Relaxed structures from a DFT study of these cases:
- a parallel bilayer of MoS2 in AbA BcB stacking; under a vertical pressure of 8 GPa, sites lettered from the bottom, anions in capitals
- a parallel bilayer of MoS2 midway between AbA BcB and AbA CaC stacking; under a vertical pressure of 8 GPa, sites lettered from the bottom, anions in capitals
- a parallel bilayer of MoS2 in AbA AbA stacking; under a vertical pressure of 8 GPa, sites lettered from the bottom, anions in capitals
- a parallel bilayer of MoS2 sliding from AbA BcB to AbA CaC stacking; under a vertical pressure of 8 GPa, sites lettered from the bottom, anions in capitals
- a parallel bilayer of MoS2 with its upper layer shifted 1/6 of the cell's long diagonal from AbA AbA stacking; under a vertical pressure of 8 GPa, sites lettered from the bottom, anions in capitals
- a parallel bilayer of MoS2 with its upper layer shifted 5/12 of the cell's long diagonal from AbA AbA stacking; under a vertical pressure of 8 GPa, sites lettered from the bottom, anions in capitals

They can include metastable forms, forms that only their symmetry keeps from distorting, and reference structures, such as a clean host or a free molecule. Many lattices were held, and may come from another functional.

A free-standing sheet (2 Mo and 4 S atoms), relaxed in r2SCAN+rVV10 under a vertical pressure of 8 GPa:
6
Lattice="2.7463 -1.5856 0 2.7463 1.5856 0 0 0 24" pbc="T T F"
S 0 0 7.343
Mo 1.831 0 8.881
S 0 0 10.421
S 0 0 13.579
Mo 1.831 0 15.119
S 0 0 16.657

A free-standing sheet (2 Mo and 4 S atoms), relaxed in r2SCAN+rVV10 with the layers' lateral shift held under a vertical pressure of 8 GPa:
6
Lattice="2.7463 -1.5856 0 2.7463 1.5856 0 0 0 24" pbc="T T F"
S 0.011 0 7.47
Mo 1.833 0 9.007
S 5.479 0 10.548
S 0.928 0 13.453
Mo 2.744 0 14.992
S 0.905 0 16.53

A free-standing sheet (2 Mo and 4 S atoms), relaxed in r2SCAN+rVV10 under a vertical pressure of 8 GPa:
6
Lattice="2.7463 -1.5856 0 2.7463 1.5856 0 0 0 24" pbc="T T F"
S 0 0 7.624
Mo 1.831 0 9.16
S 0 0 10.702
S 1.831 0 13.3
Mo 3.662 0 14.838
S 1.831 0 16.376

A free-standing sheet (2 Mo and 4 S atoms), relaxed in r2SCAN+rVV10 with the layers' lateral shift held under a vertical pressure of 8 GPa:
6
Lattice="2.7463 -1.5856 0 2.7463 1.5856 0 0 0 24" pbc="T T F"
S 5.488 0 7.6
Mo 1.831 0 9.137
S 0.004 0 10.678
S 2.285 0 13.323
Mo 4.12 0 14.862
S 2.292 0 16.4

A free-standing sheet (2 Mo and 4 S atoms), relaxed in r2SCAN+rVV10 with the layers' lateral shift held under a vertical pressure of 8 GPa:
6
Lattice="2.7463 -1.5856 0 2.7463 1.5856 0 0 0 24" pbc="T T F"
S 5.492 0 7.58
Mo 1.831 0 9.117
S 0 0 10.657
S 2.747 0 13.343
Mo 4.578 0 14.883
S 2.745 0 16.42

A free-standing sheet (2 Mo and 4 S atoms), relaxed in rev-vdW-DF2 under a vertical pressure of 8 GPa:
6
Lattice="2.7394 -1.5816 0 2.7394 1.5816 0 0 0 24" pbc="T T F"
S 0 0 7.339
Mo 1.826 0 8.888
S 0 0 10.441
S 0 0 13.559
Mo 1.826 0 15.112
S 0 0 16.661

A free-standing sheet (2 Mo and 4 S atoms), relaxed in rev-vdW-DF2 with the layers' lateral shift held under a vertical pressure of 8 GPa:
6
Lattice="2.7394 -1.5816 0 2.7394 1.5816 0 0 0 24" pbc="T T F"
S 0.012 0 7.47
Mo 1.828 0 9.019
S 5.464 0 10.571
S 0.927 0 13.429
Mo 2.737 0 14.981
S 0.902 0 16.53

A free-standing sheet (2 Mo and 4 S atoms), relaxed in rev-vdW-DF2 under a vertical pressure of 8 GPa:
6
Lattice="2.7394 -1.5816 0 2.7394 1.5816 0 0 0 24" pbc="T T F"
S 0 0 7.634
Mo 1.826 0 9.181
S 0 0 10.736
S 1.826 0 13.266
Mo 3.653 0 14.817
S 1.826 0 16.366

A free-standing sheet (2 Mo and 4 S atoms), relaxed in rev-vdW-DF2 with the layers' lateral shift held under a vertical pressure of 8 GPa:
6
Lattice="2.7394 -1.5816 0 2.7394 1.5816 0 0 0 24" pbc="T T F"
S 5.474 0 7.608
Mo 1.826 0 9.156
S 0.005 0 10.71
S 2.279 0 13.292
Mo 4.11 0 14.843
S 2.286 0 16.392

A free-standing sheet (2 Mo and 4 S atoms), relaxed in rev-vdW-DF2 with the layers' lateral shift held under a vertical pressure of 8 GPa:
6
Lattice="2.7394 -1.5816 0 2.7394 1.5816 0 0 0 24" pbc="T T F"
S 5.478 0 7.586
Mo 1.827 0 9.134
S 0.001 0 10.687
S 2.74 0 13.313
Mo 4.566 0 14.866
S 2.738 0 16.414

A free-standing sheet (2 Mo and 4 S atoms), relaxed in optB86b-vdW under a vertical pressure of 8 GPa:
6
Lattice="2.7376 -1.5805 0 2.7376 1.5805 0 0 0 24" pbc="T T F"
S 0 0 7.337
Mo 1.825 0 8.886
S 0 0 10.44
S 0 0 13.56
Mo 1.825 0 15.114
S 0 0 16.663

A free-standing sheet (2 Mo and 4 S atoms), relaxed in optB86b-vdW with the layers' lateral shift held under a vertical pressure of 8 GPa:
6
Lattice="2.7376 -1.5805 0 2.7376 1.5805 0 0 0 24" pbc="T T F"
S 0.012 0 7.466
Mo 1.827 0 9.015
S 5.461 0 10.569
S 0.926 0 13.432
Mo 2.736 0 14.984
S 0.901 0 16.534

A free-standing sheet (2 Mo and 4 S atoms), relaxed in optB86b-vdW under a vertical pressure of 8 GPa:
6
Lattice="2.7376 -1.5805 0 2.7376 1.5805 0 0 0 24" pbc="T T F"
S 0 0 7.63
Mo 1.825 0 9.177
S 0 0 10.733
S 1.825 0 13.269
Mo 3.65 0 14.821
S 1.825 0 16.37

A free-standing sheet (2 Mo and 4 S atoms), relaxed in optB86b-vdW with the layers' lateral shift held under a vertical pressure of 8 GPa:
6
Lattice="2.7376 -1.5805 0 2.7376 1.5805 0 0 0 24" pbc="T T F"
S 5.47 0 7.604
Mo 1.825 0 9.152
S 0.005 0 10.706
S 2.277 0 13.295
Mo 4.107 0 14.847
S 2.284 0 16.396

A free-standing sheet (2 Mo and 4 S atoms), relaxed in optB86b-vdW with the layers' lateral shift held under a vertical pressure of 8 GPa:
6
Lattice="2.7376 -1.5805 0 2.7376 1.5805 0 0 0 24" pbc="T T F"
S 5.474 0 7.582
Mo 1.825 0 9.131
S 0.001 0 10.684
S 2.738 0 13.316
Mo 4.563 0 14.869
S 2.736 0 16.418

A free-standing sheet (2 Mo and 4 S atoms), relaxed in LDA under a vertical pressure of 8 GPa:
6
Lattice="2.7023 -1.5602 0 2.7023 1.5602 0 0 0 24" pbc="T T F"
S 0 0 7.38
Mo 1.802 0 8.917
S 0 0 10.457
S 0 0 13.543
Mo 1.802 0 15.083
S 0 0 16.62

A free-standing sheet (2 Mo and 4 S atoms), relaxed in LDA with the layers' lateral shift held under a vertical pressure of 8 GPa:
6
Lattice="2.7023 -1.5602 0 2.7023 1.5602 0 0 0 24" pbc="T T F"
S 0.012 0 7.52
Mo 1.803 0 9.056
S 5.391 0 10.597
S 0.914 0 13.403
Mo 2.701 0 14.944
S 0.889 0 16.48

A free-standing sheet (2 Mo and 4 S atoms), relaxed in LDA under a vertical pressure of 8 GPa:
6
Lattice="2.7023 -1.5602 0 2.7023 1.5602 0 0 0 24" pbc="T T F"
S 0 0 7.699
Mo 1.802 0 9.233
S 0 0 10.778
S 1.802 0 13.224
Mo 3.603 0 14.764
S 1.802 0 16.301

A free-standing sheet (2 Mo and 4 S atoms), relaxed in LDA with the layers' lateral shift held under a vertical pressure of 8 GPa:
6
Lattice="2.7023 -1.5602 0 2.7023 1.5602 0 0 0 24" pbc="T T F"
S 5.399 0 7.672
Mo 1.801 0 9.207
S 0.005 0 10.751
S 2.248 0 13.251
Mo 4.054 0 14.791
S 2.255 0 16.328

A free-standing sheet (2 Mo and 4 S atoms), relaxed in LDA with the layers' lateral shift held under a vertical pressure of 8 GPa:
6
Lattice="2.7023 -1.5602 0 2.7023 1.5602 0 0 0 24" pbc="T T F"
S 5.403 0 7.648
Mo 1.802 0 9.184
S 0.001 0 10.725
S 2.703 0 13.275
Mo 4.504 0 14.816
S 2.701 0 16.352

A free-standing sheet (2 Mo and 4 S atoms), relaxed in r2SCAN+rVV10 with the layers' lateral shift held under a vertical pressure of 8 GPa:
6
Lattice="2.7463 -1.5856 0 2.7463 1.5856 0 0 0 24" pbc="T T F"
S 2.746 1.575 7.535
Mo 1.831 -0.002 9.072
S 2.747 -1.573 10.612
S 2.747 0.384 13.388
Mo 4.578 0.398 14.928
S 2.746 0.407 16.465
